Relaxed structures from a DFT study of the aqueous cleavage of the Ge-H bond of Ge(SiH3)F2-H (a cluster model of SiGe) by water; 3 further explicit waters

They can include metastable forms and fragments. Learned potentials proposed many of the starting structures.

The reactants' complex (2 F, 1 Ge, 12 H, 4 O and 1 Si atoms, singlet), relaxed in B3LYP-D4 in a continuum of water:
20
pbc="F F F"
F 1.473 -2.605 2.14
Ge 0.926 -1.599 0.727
F 0.434 -0.183 1.728
Si -1.019 -2.715 -0.103
H 2.268 -1.257 0.085
O 0.242 0.01 -1.182
O -1.94 1.509 -0.639
O 1.809 2.267 -0.753
O -0.163 2.536 1.214
H -0.779 -3.053 -1.524
H -2.153 -1.773 0.041
H -1.244 -3.939 0.7
H -0.629 0.479 -1.074
H 0.246 -0.355 -2.08
H -2.641 1.022 -0.179
H -1.429 1.964 0.075
H 2.666 2.019 -0.373
H 1.371 1.413 -0.977
H 0.576 2.605 0.565
H -0.013 1.657 1.608

The products' complex (2 F, 1 Ge, 12 H, 4 O and 1 Si atoms, singlet), relaxed in B3LYP-D4 in a continuum of water:
20
pbc="F F F"
F 1.657 1.735 1.623
Ge 0.901 1.305 0.062
F 1.708 2.736 -0.775
Si 1.757 -0.515 -1.231
H 2.09 -1.682 2.625
O -2.557 0.456 -1.486
O -0.148 -0.136 1.348
O -0.753 2.012 -0.065
O -1.902 -1.656 0.09
H 0.585 -1.19 -1.832
H 2.665 0.024 -2.267
H 2.469 -1.411 -0.293
H -2.235 -0.967 -0.542
H -1.918 1.059 -1.036
H -0.815 -0.751 0.911
H 1.654 -1.677 3.251
H -0.702 2.877 -0.506
H -2.228 0.375 -2.394
H 0.44 -0.694 1.884
H -2.668 -1.899 0.633

An intermediate (2 F, 1 Ge, 12 H, 4 O and 1 Si atoms, singlet), relaxed in B3LYP-D4 in a continuum of water:
20
pbc="F F F"
F -1.217 0.524 -0.997
Ge -1.47 -1.128 -0.29
F -3.174 -1.215 -1.019
Si -2.025 -1.094 2.034
H -0.833 -2.175 -1.203
O 1.376 1.56 1.366
O 0.672 -0.921 0.454
O 1.132 1.891 -1.387
O 2.339 -0.594 -1.685
H -3.493 -0.977 2.19
H -1.338 0.065 2.649
H -1.539 -2.36 2.634
H 0.67 2.031 1.834
H 1.341 1.9 0.443
H 1.288 -0.944 -0.323
H 0.883 -0.057 0.896
H 1.091 2.668 -1.964
H 0.226 1.518 -1.369
H 2.049 -1.028 -2.502
H 2.023 0.334 -1.762

An intermediate (2 F, 1 Ge, 12 H, 4 O and 1 Si atoms, singlet), relaxed in B3LYP-D4 in a continuum of water:
20
pbc="F F F"
F -1.502 -1.477 -1.094
Ge -0.623 -1.867 0.628
F 0.108 -2.099 2.4
Si 1.573 -1.604 -0.281
H -1.486 -3.128 0.762
O 1.527 2.56 0.601
O -0.89 1.804 0.015
O -1.452 -0.328 1.253
O -0.956 0.762 -2.318
H 1.55 -1.343 -1.74
H 2.359 -2.836 -0.015
H 2.227 -0.463 0.411
H 1.573 3.022 1.454
H 2.109 1.788 0.704
H 0.056 2.091 0.251
H -0.9 1.493 -0.966
H -1.116 0.95 0.567
H -1.25 -0.239 2.2
H -1.704 1.05 -2.864
H -1.202 -0.135 -1.968

A reactant or product on its own (2 F, 1 Ge, 4 H, 1 O and 1 Si atoms, singlet), relaxed in B3LYP-D4 in a continuum of water:
9
pbc="F F F"
O -1.035 1.188 -1.608
Ge 0.016 -0.058 -0.899
F -0.536 -1.577 -1.648
F 1.486 0.2 -1.857
Si 0.407 -0.277 1.462
H -1.753 1.467 -1.014
H 0.933 1.03 1.906
H -0.906 -0.601 2.056
H 1.389 -1.372 1.602
